Relaxed point defects in B2PAs (P3m1)

Each is one defect in a periodic cell, named by the atoms that it adds and removes. Nearby atoms may have rearranged, and its site needn't be the most stable one. Unless it was free, the lattice is the bulk crystal's, which may come from another functional.

One P vacancy (As27B54P26, charge -1, atomic moments summing to 0.9 μB), relaxed in r2SCAN+rVV10:
107
Lattice="9.8218 0 0 4.9109 8.5059 0 0 0 16.2921" pbc="T T T"
P 3.268 1.885 1.943
P 6.552 1.886 1.94
P 4.911 4.728 1.939
P 8.186 4.725 1.938
P 11.458 4.722 1.941
P 9.82 7.56 1.94
P 13.099 7.561 1.942
P 9.841 1.883 1.96
P 6.552 7.58 1.959
B 1.656 0.956 2.455
B 4.913 0.947 2.587
B 8.196 0.946 2.597
B 3.278 3.78 2.587
B 6.551 3.781 2.586
B 9.825 3.779 2.596
B 4.918 6.623 2.596
B 8.185 6.619 2.596
B 11.462 6.617 2.591
P 4.884 0.937 4.561
P 8.203 0.945 4.576
P 3.257 3.763 4.562
P 6.552 3.783 4.568
P 9.816 3.771 4.578
P 4.918 6.625 4.576
P 8.172 6.613 4.577
P 11.458 6.616 4.577
B 6.543 1.882 5.217
B 4.9 4.725 5.214
B 8.202 4.735 5.209
B 11.453 4.715 5.224
B 9.81 7.558 5.223
B 13.096 7.56 5.223
B 3.405 1.966 5.254
B 9.616 2.01 5.304
B 6.547 7.308 5.305
P 3.271 1.888 7.183
P 6.548 1.887 7.201
P 9.808 1.9 7.192
P 4.908 4.726 7.201
P 8.19 4.727 7.201
P 11.458 4.723 7.21
P 6.55 7.542 7.19
P 9.82 7.561 7.209
P 13.099 7.563 7.209
B 1.633 0.942 7.812
B 4.91 0.947 7.843
B 3.275 3.778 7.844
B 6.552 3.784 7.836
B 11.464 6.619 7.843
B 8.189 0.947 7.852
B 9.826 3.783 7.853
B 4.913 6.619 7.851
B 8.19 6.618 7.852
As 1.639 0.946 9.922
As 4.912 0.946 9.939
As 8.185 0.945 9.943
As 3.275 3.78 9.939
As 6.552 3.783 9.934
As 9.825 3.782 9.942
As 4.911 6.615 9.941
As 8.188 6.617 9.941
As 11.46 6.616 9.94
B 3.272 1.888 10.657
B 6.546 1.892 10.66
B 9.824 1.887 10.658
B 4.911 4.722 10.66
B 8.186 4.725 10.663
B 11.459 4.725 10.664
B 6.547 7.562 10.657
B 9.822 7.56 10.663
B 13.094 7.559 10.664
As 3.274 1.889 12.736
As 6.55 1.89 12.736
As 9.824 1.889 12.736
As 4.912 4.726 12.736
As 8.186 4.725 12.738
As 11.46 4.727 12.738
As 6.548 7.562 12.734
As 9.824 7.561 12.737
As 13.095 7.56 12.738
B 1.64 0.946 13.459
B 4.916 0.946 13.457
B 8.189 0.946 13.459
B 3.277 3.783 13.456
B 6.551 3.782 13.458
B 9.826 3.782 13.457
B 4.914 6.618 13.457
B 8.188 6.618 13.457
B 11.462 6.617 13.461
As 1.643 0.948 15.533
As 4.918 0.949 15.529
As 8.192 0.949 15.533
As 3.281 3.784 15.528
As 6.552 3.782 15.53
As 9.825 3.781 15.531
As 4.918 6.619 15.531
As 8.187 6.617 15.53
As 11.462 6.616 15.534
B 3.285 1.895 16.261
B 6.552 1.89 16.265
B 9.822 1.894 16.272
B 4.914 4.728 16.264
B 8.187 4.726 16.264
B 11.461 4.724 16.266
B 6.551 7.557 16.271
B 9.822 7.561 16.265
B 13.098 7.561 16.266

One P vacancy (As27B54P26, charge -2, atomic moments summing to 0.4 μB), loosely relaxed in r2SCAN+rVV10:
107
Lattice="9.8218 0 0 4.9109 8.5059 0 0 0 16.2921" pbc="T T T"
P 6.545 1.88 1.942
P 4.905 4.723 1.94
P 8.188 4.723 1.936
P 11.456 4.712 1.945
P 9.811 7.56 1.944
P 13.097 7.559 1.944
P 3.221 1.855 1.974
P 9.868 1.856 1.969
P 6.545 7.611 1.965
B 1.636 0.936 2.546
B 8.198 0.948 2.588
B 4.9 0.95 2.591
B 3.274 3.766 2.591
B 6.55 3.779 2.579
B 9.824 3.763 2.587
B 4.92 6.621 2.586
B 8.174 6.621 2.586
B 11.457 6.613 2.586
P 4.891 0.948 4.567
P 8.207 0.947 4.564
P 3.273 3.772 4.568
P 6.556 3.784 4.562
P 9.823 3.767 4.569
P 4.923 6.633 4.564
P 8.17 6.623 4.568
P 11.455 6.616 4.571
B 6.552 1.876 5.207
B 4.902 4.743 5.203
B 8.209 4.741 5.198
B 11.458 4.714 5.221
B 9.809 7.566 5.22
B 13.098 7.565 5.218
B 3.465 2.004 5.299
B 9.621 2.008 5.288
B 6.547 7.332 5.281
P 3.287 1.899 7.192
P 6.551 1.89 7.191
P 9.813 1.897 7.175
P 4.909 4.731 7.192
P 8.194 4.731 7.19
P 11.46 4.724 7.206
P 6.548 7.553 7.173
P 9.82 7.565 7.206
P 13.099 7.565 7.203
B 4.915 0.95 7.849
B 1.642 0.952 7.809
B 8.193 0.95 7.844
B 3.278 3.785 7.849
B 6.555 3.788 7.827
B 9.829 3.78 7.844
B 4.915 6.625 7.841
B 8.187 6.623 7.843
B 11.462 6.62 7.838
As 1.642 0.949 9.916
As 4.914 0.946 9.941
As 8.188 0.947 9.938
As 3.276 3.786 9.94
As 6.553 3.785 9.928
As 9.827 3.783 9.936
As 4.913 6.62 9.936
As 8.187 6.621 9.937
As 11.461 6.619 9.936
B 3.273 1.891 10.66
B 6.549 1.893 10.658
B 9.827 1.888 10.659
B 4.914 4.726 10.658
B 8.187 4.727 10.658
B 11.459 4.728 10.663
B 6.547 7.567 10.658
B 9.824 7.56 10.663
B 13.094 7.561 10.661
As 3.273 1.886 12.741
As 6.549 1.889 12.735
As 9.825 1.886 12.74
As 4.912 4.723 12.735
As 8.185 4.723 12.734
As 11.46 4.724 12.739
As 6.548 7.562 12.738
As 9.823 7.558 12.738
As 13.093 7.557 12.737
B 1.639 0.944 13.474
B 4.916 0.944 13.461
B 8.185 0.942 13.458
B 3.277 3.782 13.46
B 6.551 3.78 13.46
B 9.825 3.782 13.457
B 4.91 6.614 13.456
B 8.189 6.614 13.457
B 11.46 6.614 13.463
As 4.907 0.949 15.536
As 8.188 0.945 15.533
As 3.278 3.771 15.535
As 6.549 3.778 15.535
As 9.822 3.773 15.532
As 4.913 6.612 15.53
As 8.181 6.615 15.53
As 11.457 6.611 15.538
As 1.636 0.941 15.557
B 3.28 1.89 16.287
B 6.547 1.884 16.266
B 9.808 1.892 16.283
B 4.908 4.721 16.264
B 8.187 4.723 16.26
B 11.458 4.717 16.268
B 6.545 7.54 16.281
B 9.817 7.558 16.267
B 13.095 7.556 16.267

One As vacancy (As26B54P27, charge -3), loosely relaxed in r2SCAN+rVV10:
107
Lattice="9.8218 0 0 4.9109 8.5059 0 0 0 16.2921" pbc="T T T"
B 9.831 1.893 0.006
P 3.271 1.885 1.936
P 6.546 1.886 1.937
P 4.907 4.717 1.933
P 8.18 4.72 1.937
P 11.457 4.721 1.933
P 6.545 7.552 1.938
P 9.82 7.554 1.931
P 13.098 7.554 1.94
P 9.822 1.891 1.952
B 1.632 0.945 2.598
B 4.91 0.945 2.587
B 8.187 0.948 2.596
B 3.273 3.783 2.59
B 6.547 3.783 2.59
B 9.822 3.79 2.599
B 4.911 6.616 2.592
B 8.188 6.62 2.59
B 11.463 6.621 2.588
P 1.638 0.95 4.579
P 4.912 0.95 4.573
P 8.188 0.952 4.576
P 3.274 3.788 4.575
P 6.547 3.787 4.571
P 9.823 3.793 4.577
P 4.912 6.622 4.572
P 8.186 6.622 4.573
P 11.46 6.624 4.571
B 3.28 1.889 5.224
B 6.543 1.889 5.221
B 9.825 1.892 5.228
B 4.909 4.723 5.222
B 8.175 4.724 5.222
B 11.465 4.727 5.222
B 6.545 7.55 5.224
B 9.82 7.556 5.223
B 13.098 7.554 5.222
P 3.273 1.884 7.209
P 6.551 1.883 7.209
P 9.824 1.892 7.216
P 4.912 4.724 7.211
P 8.187 4.726 7.205
P 11.457 4.726 7.206
P 6.549 7.56 7.205
P 9.822 7.558 7.214
P 13.095 7.562 7.206
B 1.651 0.941 7.846
B 8.18 0.943 7.843
B 3.272 3.783 7.842
B 6.555 3.784 7.843
B 9.824 3.808 7.844
B 4.914 6.625 7.844
B 8.184 6.621 7.84
B 11.465 6.622 7.844
B 4.914 0.95 7.85
As 3.268 3.783 9.94
As 6.561 3.785 9.943
As 4.917 6.627 9.945
As 8.182 6.625 9.944
As 11.471 6.623 9.947
As 1.586 0.98 9.965
As 4.911 0.959 9.956
As 8.239 0.984 9.963
As 9.824 3.746 9.951
B 3.253 1.89 10.663
B 6.567 1.889 10.661
B 9.822 1.916 10.687
B 4.912 4.724 10.651
B 8.198 4.728 10.658
B 11.449 4.726 10.656
B 6.546 7.583 10.663
B 9.824 7.564 10.655
B 13.104 7.585 10.658
As 3.167 1.884 12.74
As 6.645 1.892 12.736
As 4.905 4.705 12.728
As 8.214 4.696 12.738
As 11.418 4.671 12.733
As 6.529 7.589 12.745
As 9.821 7.556 12.733
As 13.141 7.606 12.735
B 4.909 0.951 13.446
B 3.26 3.772 13.446
B 6.555 3.78 13.446
B 4.916 6.594 13.447
B 8.175 6.609 13.441
B 11.47 6.613 13.442
B 1.523 0.926 13.495
B 8.323 0.976 13.497
B 9.793 3.757 13.472
As 1.621 0.927 15.514
As 4.912 0.938 15.52
As 8.209 0.941 15.527
As 3.263 3.767 15.521
As 6.547 3.772 15.523
As 9.811 3.768 15.493
As 4.909 6.603 15.523
As 8.181 6.606 15.517
As 11.459 6.608 15.518
B 3.268 1.875 16.263
B 6.554 1.879 16.262
B 4.901 4.71 16.258
B 8.179 4.714 16.264
B 11.448 4.713 16.26
B 6.543 7.544 16.27
B 9.817 7.55 16.258
B 13.096 7.551 16.267

One As vacancy (As26B54P27, charge -1, atomic moments summing to 1 μB), relaxed in r2SCAN+rVV10:
107
Lattice="9.8218 0 0 4.9109 8.5059 0 0 0 16.2921" pbc="T T T"
P 3.273 1.888 1.936
P 6.546 1.888 1.933
P 9.818 1.888 1.938
P 4.909 4.723 1.933
P 8.183 4.723 1.936
P 11.458 4.724 1.934
P 6.546 7.557 1.936
P 9.821 7.559 1.932
P 13.094 7.559 1.933
B 1.638 0.945 2.59
B 4.914 0.945 2.589
B 8.184 0.945 2.591
B 3.275 3.782 2.589
B 6.548 3.78 2.591
B 9.823 3.782 2.59
B 4.911 6.615 2.59
B 8.187 6.615 2.589
B 11.46 6.616 2.589
P 1.639 0.946 4.573
P 4.914 0.946 4.574
P 8.185 0.947 4.576
P 3.277 3.782 4.573
P 6.548 3.779 4.578
P 9.821 3.78 4.574
P 4.913 6.614 4.575
P 8.184 6.614 4.573
P 11.46 6.615 4.574
B 3.279 1.892 5.221
B 6.546 1.885 5.233
B 9.815 1.892 5.227
B 4.907 4.723 5.232
B 8.183 4.723 5.231
B 11.456 4.722 5.228
B 6.547 7.551 5.227
B 9.818 7.557 5.227
B 13.095 7.558 5.228
P 3.26 1.881 7.216
P 6.548 1.883 7.226
P 9.837 1.881 7.225
P 4.906 4.725 7.224
P 8.183 4.723 7.221
P 11.454 4.721 7.216
P 6.547 7.576 7.226
P 9.817 7.557 7.215
P 13.097 7.56 7.215
B 1.645 0.95 7.714
B 4.903 0.943 7.85
B 3.269 3.775 7.85
B 11.461 6.617 7.848
B 8.198 0.943 7.857
B 6.548 3.779 7.852
B 9.825 3.775 7.857
B 4.916 6.625 7.857
B 8.182 6.62 7.855
As 4.844 0.927 9.936
As 8.259 0.943 9.948
As 3.23 3.737 9.937
As 6.547 3.779 9.944
As 8.166 6.635 9.949
As 11.464 6.624 9.94
As 4.939 6.663 9.948
As 9.835 3.755 9.95
B 8.191 4.727 10.649
B 3.183 1.847 10.661
B 6.546 1.882 10.653
B 9.869 1.909 10.701
B 4.901 4.722 10.651
B 11.452 4.736 10.655
B 6.573 7.551 10.707
B 9.82 7.55 10.655
B 13.1 7.563 10.656
As 3.25 1.877 12.712
As 6.547 1.889 12.726
As 9.835 1.894 12.727
As 4.909 4.723 12.726
As 8.188 4.726 12.726
As 11.457 4.729 12.731
As 6.555 7.566 12.727
As 9.823 7.558 12.73
As 13.101 7.564 12.731
B 4.904 0.947 13.441
B 3.271 3.774 13.443
B 6.551 3.782 13.446
B 1.633 0.941 13.481
B 8.191 0.95 13.451
B 9.826 3.784 13.457
B 4.917 6.618 13.452
B 8.189 6.617 13.457
B 11.466 6.621 13.451
As 1.635 0.943 15.536
As 4.909 0.946 15.518
As 8.187 0.946 15.523
As 3.273 3.778 15.519
As 6.549 3.781 15.519
As 9.823 3.782 15.526
As 4.912 6.615 15.523
As 8.186 6.615 15.526
As 11.46 6.616 15.524
B 3.272 1.888 16.263
B 6.546 1.889 16.258
B 9.819 1.89 16.267
B 4.909 4.722 16.258
B 8.183 4.723 16.263
B 11.459 4.725 16.261
B 6.547 7.556 16.266
B 9.821 7.56 16.26
B 13.095 7.56 16.261

One As vacancy (As26B54P27, charge -2, atomic moments summing to 0.5 μB), loosely relaxed in r2SCAN+rVV10:
107
Lattice="9.8218 0 0 4.9109 8.5059 0 0 0 16.2921" pbc="T T T"
P 3.273 1.888 1.94
P 6.546 1.888 1.934
P 9.819 1.888 1.941
P 4.91 4.722 1.935
P 8.183 4.723 1.936
P 11.458 4.725 1.936
P 6.545 7.557 1.94
P 9.821 7.559 1.935
P 13.092 7.557 1.934
B 1.637 0.945 2.601
B 4.917 0.944 2.593
B 8.18 0.942 2.592
B 3.276 3.785 2.594
B 6.549 3.78 2.596
B 9.823 3.784 2.593
B 4.907 6.613 2.591
B 8.189 6.614 2.592
B 11.459 6.616 2.592
P 1.636 0.944 4.591
P 4.912 0.949 4.577
P 8.181 0.947 4.576
P 3.277 3.777 4.576
P 6.547 3.779 4.585
P 9.818 3.776 4.574
P 4.912 6.61 4.575
P 8.179 6.612 4.573
P 11.456 6.612 4.578
B 3.282 1.894 5.235
B 6.543 1.883 5.234
B 9.804 1.895 5.234
B 4.904 4.72 5.232
B 8.185 4.722 5.226
B 11.453 4.716 5.229
B 6.544 7.537 5.234
B 9.813 7.556 5.229
B 13.094 7.556 5.229
P 3.216 1.855 7.229
P 6.544 1.878 7.228
P 9.872 1.857 7.229
P 4.899 4.722 7.225
P 8.188 4.723 7.219
P 11.453 4.714 7.218
P 6.545 7.615 7.227
P 9.81 7.558 7.217
P 13.098 7.56 7.215
B 1.637 0.944 7.763
B 4.892 0.949 7.847
B 8.203 0.947 7.849
B 3.268 3.761 7.846
B 6.547 3.778 7.845
B 9.827 3.762 7.845
B 4.921 6.627 7.846
B 8.171 6.626 7.844
B 11.456 6.615 7.841
As 4.834 0.934 9.936
As 8.263 0.944 9.938
As 3.231 3.73 9.937
As 6.549 3.78 9.939
As 9.841 3.751 9.941
As 8.166 6.641 9.939
As 11.464 6.625 9.934
As 4.941 6.665 9.938
B 6.546 1.879 10.644
B 4.899 4.724 10.643
B 8.196 4.728 10.64
B 11.454 4.737 10.649
B 9.82 7.554 10.649
B 13.102 7.564 10.649
B 3.175 1.848 10.689
B 9.885 1.901 10.691
B 6.572 7.559 10.697
As 3.261 1.886 12.725
As 6.549 1.89 12.719
As 9.838 1.894 12.718
As 4.91 4.726 12.72
As 8.189 4.728 12.72
As 11.46 4.729 12.726
As 6.556 7.57 12.718
As 9.824 7.562 12.725
As 13.102 7.566 12.725
B 4.911 0.949 13.449
B 8.194 0.953 13.447
B 6.552 3.784 13.443
B 4.919 6.62 13.448
B 11.465 6.622 13.446
B 1.638 0.945 13.481
B 3.275 3.781 13.451
B 9.827 3.784 13.454
B 8.189 6.619 13.453
As 1.637 0.944 15.534
As 4.912 0.947 15.522
As 8.188 0.946 15.52
As 3.275 3.783 15.522
As 6.552 3.783 15.517
As 9.826 3.783 15.524
As 4.912 6.617 15.521
As 8.188 6.617 15.524
As 11.461 6.617 15.519
B 3.273 1.89 16.267
B 6.548 1.891 16.259
B 9.821 1.891 16.269
B 4.912 4.725 16.26
B 8.186 4.725 16.262
B 11.46 4.727 16.263
B 6.548 7.558 16.268
B 9.824 7.561 16.261
B 13.094 7.56 16.26

One B vacancy (As27B53P27, charge -3), relaxed in r2SCAN+rVV10:
107
Lattice="9.8218 0 0 4.9109 8.5059 0 0 0 16.2921" pbc="T T T"
P 3.269 1.888 1.929
P 6.545 1.888 1.922
P 9.82 1.888 1.928
P 4.907 4.726 1.922
P 8.184 4.726 1.921
P 11.456 4.72 1.921
P 6.544 7.562 1.928
P 9.816 7.561 1.921
P 13.094 7.56 1.923
B 1.636 0.947 2.6
B 4.91 0.949 2.589
B 8.185 0.948 2.589
B 3.274 3.781 2.589
B 6.547 3.783 2.582
B 9.82 3.781 2.588
B 4.912 6.618 2.589
B 8.183 6.618 2.588
B 11.457 6.616 2.581
P 1.638 0.947 4.575
P 4.913 0.946 4.571
P 8.184 0.946 4.571
P 3.274 3.784 4.57
P 6.548 3.783 4.567
P 9.823 3.784 4.57
P 4.91 6.617 4.571
P 8.186 6.618 4.57
P 11.459 6.617 4.566
B 3.273 1.89 5.233
B 6.545 1.89 5.23
B 9.818 1.89 5.233
B 4.91 4.723 5.23
B 8.182 4.724 5.23
B 11.456 4.725 5.231
B 6.545 7.558 5.233
B 9.82 7.558 5.231
B 13.091 7.558 5.231
P 3.273 1.89 7.218
P 6.547 1.889 7.217
P 9.82 1.889 7.218
P 4.909 4.726 7.218
P 8.185 4.726 7.217
P 11.457 4.726 7.218
P 6.546 7.561 7.218
P 9.821 7.559 7.218
P 13.093 7.559 7.219
B 1.639 0.949 7.858
B 4.918 0.945 7.857
B 8.183 0.945 7.859
B 3.276 3.789 7.858
B 6.549 3.783 7.862
B 9.823 3.787 7.858
B 4.909 6.617 7.86
B 8.19 6.617 7.858
B 11.46 6.618 7.86
As 1.639 0.949 9.946
As 4.908 0.956 9.955
As 8.191 0.954 9.958
As 3.281 3.774 9.956
As 6.55 3.783 9.961
As 9.82 3.772 9.956
As 4.922 6.619 9.959
As 8.177 6.622 9.956
As 11.459 6.616 9.959
B 3.287 1.898 10.682
B 6.547 1.888 10.673
B 9.811 1.894 10.684
B 4.908 4.727 10.674
B 8.189 4.729 10.672
B 11.459 4.719 10.667
B 6.546 7.552 10.685
B 9.817 7.564 10.667
B 13.098 7.562 10.669
As 8.195 4.734 12.75
As 11.456 4.699 12.75
As 3.174 1.827 12.757
As 9.937 1.804 12.761
As 6.554 1.882 12.752
As 4.904 4.738 12.752
As 9.802 7.569 12.75
As 13.099 7.562 12.752
As 6.534 7.715 12.763
B 4.897 0.973 13.429
B 8.207 0.968 13.431
B 3.29 3.748 13.427
B 9.809 3.731 13.422
B 6.551 3.785 13.44
B 4.944 6.629 13.429
B 8.137 6.634 13.422
B 11.45 6.608 13.435
As 1.638 0.949 15.421
As 4.896 0.959 15.51
As 8.202 0.953 15.512
As 3.278 3.761 15.509
As 6.551 3.784 15.517
As 9.824 3.762 15.507
As 4.925 6.63 15.511
As 8.17 6.631 15.507
As 11.457 6.615 15.513
B 6.549 1.885 16.247
B 4.905 4.731 16.247
B 8.192 4.732 16.245
B 11.46 4.718 16.245
B 9.816 7.566 16.246
B 13.095 7.562 16.248
B 3.248 1.875 16.275
B 9.846 1.875 16.274
B 6.546 7.593 16.273

One B vacancy (As27B53P27, charge -1), relaxed in r2SCAN+rVV10:
107
Lattice="9.8218 0 0 4.9109 8.5059 0 0 0 16.2921" pbc="T T T"
P 3.264 1.886 1.939
P 6.541 1.885 1.931
P 9.818 1.888 1.943
P 4.903 4.723 1.931
P 8.179 4.723 1.935
P 11.452 4.721 1.93
P 6.544 7.56 1.941
P 9.814 7.558 1.929
P 13.093 7.56 1.933
B 1.633 0.944 2.603
B 4.907 0.945 2.589
B 8.183 0.946 2.592
B 3.271 3.779 2.589
B 6.544 3.779 2.584
B 9.819 3.781 2.593
B 4.91 6.616 2.591
B 8.182 6.616 2.592
B 11.457 6.616 2.582
P 1.636 0.946 4.579
P 4.911 0.946 4.572
P 8.184 0.947 4.574
P 3.274 3.783 4.571
P 6.547 3.781 4.57
P 9.821 3.783 4.573
P 4.91 6.616 4.573
P 8.186 6.616 4.573
P 11.461 6.618 4.567
B 3.272 1.89 5.227
B 6.544 1.888 5.227
B 9.817 1.891 5.229
B 4.907 4.724 5.227
B 8.181 4.724 5.227
B 11.457 4.727 5.224
B 6.545 7.557 5.228
B 9.822 7.56 5.224
B 13.094 7.56 5.227
P 3.273 1.89 7.212
P 6.548 1.889 7.216
P 9.821 1.893 7.213
P 4.909 4.727 7.215
P 8.185 4.727 7.212
P 11.459 4.729 7.21
P 6.549 7.559 7.211
P 9.824 7.56 7.21
P 13.098 7.563 7.216
B 1.639 0.947 7.843
B 4.914 0.945 7.85
B 3.274 3.786 7.848
B 9.827 3.789 7.848
B 8.194 6.618 7.847
B 11.465 6.622 7.849
B 8.188 0.949 7.857
B 6.55 3.783 7.851
B 4.914 6.618 7.855
As 1.634 0.942 9.924
As 4.917 0.946 9.945
As 3.275 3.787 9.943
As 6.552 3.785 9.944
As 9.827 3.79 9.938
As 8.193 6.616 9.937
As 11.476 6.628 9.944
As 8.196 0.959 9.957
As 4.928 6.619 9.954
B 3.281 1.898 10.649
B 6.55 1.896 10.668
B 9.83 1.918 10.669
B 4.914 4.725 10.667
B 8.189 4.728 10.662
B 11.462 4.738 10.662
B 6.571 7.55 10.669
B 9.832 7.56 10.662
B 13.113 7.571 10.667
As 3.167 1.843 12.693
As 6.551 1.896 12.734
As 9.953 1.918 12.735
As 4.914 4.725 12.735
As 8.182 4.725 12.732
As 11.45 4.742 12.737
As 9.824 7.546 12.737
As 13.125 7.574 12.742
As 6.623 7.665 12.736
B 9.801 3.782 13.448
B 8.168 6.597 13.445
B 4.838 0.923 13.46
B 8.238 0.949 13.467
B 3.229 3.737 13.456
B 6.539 3.775 13.458
B 4.945 6.646 13.459
B 11.475 6.629 13.46
As 1.61 0.931 15.438
As 4.879 0.942 15.527
As 8.194 0.947 15.533
As 3.257 3.756 15.525
As 6.537 3.774 15.528
As 9.809 3.766 15.525
As 4.918 6.621 15.528
As 8.165 6.612 15.523
As 11.456 6.614 15.528
B 3.235 1.87 16.276
B 6.536 1.879 16.253
B 9.839 1.88 16.287
B 4.895 4.721 16.253
B 8.177 4.721 16.261
B 11.448 4.72 16.255
B 6.546 7.582 16.284
B 9.811 7.553 16.254
B 13.094 7.558 16.261

One B vacancy (As27B53P27, charge -2, atomic moments summing to 0.7 μB), loosely relaxed in r2SCAN+rVV10:
107
Lattice="9.8218 0 0 4.9109 8.5059 0 0 0 16.2921" pbc="T T T"
P 3.268 1.887 1.939
P 6.544 1.886 1.928
P 9.82 1.888 1.936
P 4.906 4.725 1.927
P 8.182 4.725 1.928
P 11.454 4.721 1.926
P 6.544 7.561 1.935
P 9.816 7.56 1.926
P 13.094 7.56 1.927
B 1.635 0.945 2.602
B 4.91 0.947 2.59
B 8.185 0.947 2.591
B 3.274 3.781 2.59
B 6.547 3.781 2.583
B 9.821 3.781 2.59
B 4.911 6.617 2.59
B 8.183 6.617 2.59
B 11.458 6.616 2.581
P 1.637 0.946 4.578
P 4.912 0.947 4.572
P 8.184 0.947 4.573
P 3.275 3.783 4.572
P 6.548 3.782 4.569
P 9.822 3.783 4.571
P 4.911 6.616 4.572
P 8.186 6.617 4.572
P 11.46 6.618 4.567
B 3.273 1.89 5.231
B 6.545 1.89 5.229
B 9.818 1.89 5.231
B 4.909 4.724 5.229
B 8.182 4.724 5.228
B 11.457 4.726 5.227
B 6.545 7.557 5.231
B 9.821 7.56 5.227
B 13.093 7.56 5.228
P 3.272 1.89 7.216
P 6.546 1.888 7.217
P 9.82 1.89 7.215
P 4.908 4.726 7.216
P 8.184 4.726 7.214
P 11.457 4.727 7.214
P 6.546 7.56 7.215
P 9.822 7.56 7.214
P 13.095 7.561 7.216
B 1.638 0.947 7.851
B 4.914 0.945 7.855
B 8.184 0.946 7.857
B 3.274 3.786 7.854
B 6.549 3.783 7.856
B 9.825 3.788 7.851
B 4.909 6.617 7.856
B 8.191 6.617 7.852
B 11.462 6.62 7.854
As 1.632 0.941 9.935
As 3.276 3.78 9.949
As 9.821 3.781 9.944
As 8.182 6.616 9.946
As 11.464 6.621 9.95
As 4.91 0.948 9.951
As 8.191 0.956 9.954
As 6.55 3.783 9.952
As 4.922 6.616 9.953
B 3.277 1.895 10.661
B 6.546 1.89 10.67
B 9.815 1.905 10.67
B 4.909 4.725 10.67
B 8.186 4.727 10.667
B 11.457 4.727 10.664
B 6.554 7.545 10.673
B 9.821 7.56 10.664
B 13.102 7.565 10.665
As 3.19 1.851 12.724
As 6.551 1.886 12.743
As 9.947 1.862 12.74
As 4.907 4.731 12.744
As 8.187 4.728 12.741
As 11.449 4.724 12.743
As 9.811 7.554 12.743
As 13.112 7.569 12.744
As 6.577 7.687 12.744
B 8.226 0.96 13.446
B 3.258 3.754 13.447
B 6.545 3.78 13.448
B 9.805 3.759 13.434
B 4.947 6.637 13.441
B 8.153 6.613 13.433
B 11.464 6.621 13.448
B 4.872 0.943 13.451
As 1.632 0.943 15.437
As 4.891 0.95 15.526
As 8.201 0.951 15.523
As 3.269 3.762 15.524
As 6.545 3.78 15.523
As 9.818 3.765 15.516
As 4.925 6.628 15.52
As 8.169 6.621 15.516
As 11.458 6.616 15.521
B 3.244 1.875 16.28
B 6.545 1.883 16.251
B 9.845 1.878 16.28
B 4.903 4.729 16.251
B 8.186 4.726 16.253
B 11.453 4.72 16.251
B 6.548 7.588 16.279
B 9.814 7.558 16.251
B 13.096 7.561 16.253

One interstitial P atom (As27B54P28, charge +1), relaxed in r2SCAN+rVV10:
109
Lattice="9.8218 0 0 4.9109 8.5059 0 0 0 16.2921" pbc="T T T"
B 3.277 1.871 0.02
P 6.633 1.923 1.913
P 9.76 1.921 1.899
P 4.942 4.737 1.917
P 8.21 4.744 1.929
P 11.476 4.737 1.929
P 6.489 7.449 1.896
P 9.842 7.587 1.928
P 13.095 7.561 1.93
P 3.506 2.053 1.975
B 5.087 0.979 2.594
B 8.187 0.964 2.586
B 6.587 3.804 2.589
B 9.848 3.795 2.596
B 3.333 3.88 2.598
B 4.888 6.563 2.586
B 8.191 6.645 2.589
B 11.465 6.626 2.589
B 1.127 0.646 2.677
P 2.913 0.877 3.687
P 0.991 0.655 4.521
P 5.141 0.987 4.595
P 8.165 0.962 4.577
P 3.34 3.844 4.562
P 6.594 3.812 4.574
P 9.836 3.806 4.572
P 4.885 6.54 4.574
P 11.469 6.613 4.574
P 8.191 6.674 4.563
B 3.532 2 5.147
B 4.935 4.716 5.244
B 11.481 4.718 5.232
B 8.207 4.771 5.227
B 9.859 7.588 5.235
B 13.094 7.551 5.233
B 6.653 1.943 5.262
B 9.704 1.962 5.29
B 6.477 7.445 5.268
P 3.28 1.869 7.14
P 6.568 1.898 7.233
P 9.801 1.899 7.243
P 4.918 4.717 7.222
P 8.193 4.734 7.216
P 11.467 4.72 7.215
P 6.533 7.536 7.229
P 9.835 7.56 7.215
P 13.098 7.557 7.224
B 1.637 0.94 7.804
B 4.918 0.948 7.833
B 3.283 3.763 7.826
B 8.187 0.941 7.877
B 6.562 3.787 7.86
B 9.828 3.79 7.86
B 4.906 6.605 7.869
B 8.194 6.621 7.851
B 11.468 6.613 7.854
As 1.649 0.946 9.922
As 4.917 0.948 9.934
As 3.278 3.768 9.931
As 6.558 3.783 9.949
As 9.829 3.783 9.95
As 8.191 6.62 9.944
As 11.466 6.612 9.946
As 8.191 0.941 9.96
As 4.912 6.609 9.955
B 3.278 1.883 10.656
B 6.55 1.89 10.661
B 9.834 1.886 10.658
B 4.911 4.713 10.659
B 8.191 4.728 10.661
B 11.467 4.719 10.66
B 6.55 7.563 10.655
B 9.826 7.562 10.657
B 13.097 7.555 10.665
As 3.279 1.883 12.738
As 6.554 1.891 12.735
As 9.836 1.888 12.739
As 4.914 4.717 12.734
As 8.193 4.729 12.732
As 11.467 4.722 12.738
As 6.553 7.563 12.737
As 9.827 7.563 12.735
As 13.097 7.557 12.731
B 8.195 0.943 13.442
B 6.56 3.784 13.446
B 9.83 3.783 13.449
B 4.914 6.613 13.439
B 1.651 0.945 13.473
B 4.918 0.949 13.46
B 3.281 3.77 13.461
B 8.194 6.619 13.451
B 11.465 6.616 13.452
As 4.926 0.949 15.538
As 8.192 0.942 15.507
As 3.283 3.771 15.542
As 6.565 3.788 15.513
As 9.833 3.785 15.517
As 4.904 6.608 15.503
As 8.195 6.62 15.522
As 11.466 6.615 15.522
As 1.639 0.938 15.56
B 6.57 1.901 16.248
B 9.815 1.896 16.245
B 4.923 4.722 16.25
B 6.536 7.536 16.242
B 8.198 4.73 16.256
B 11.468 4.724 16.26
B 9.832 7.564 16.26
B 13.099 7.56 16.255
